Relaxed crystal structures

AlAsF6 (R-3), relaxed in r2SCAN:
{"group": "R-3", "cell": {"a": 5.033, "c": 13.424}, "sites": [["Al", "3a", 0, 0, 0], ["As", "3b", 0, 0, 0.5], ["F", "18f", 0.2762, 0.3087, 0.078]]}

BAsF6 (R-3), relaxed in r2SCAN:
{"group": "R-3", "cell": {"a": 4.752, "c": 12.688}, "sites": [["B", "3a", 0, 0, 0], ["As", "3b", 0, 0, 0.5], ["F", "18f", 0.2724, 0.2836, 0.0733]]}
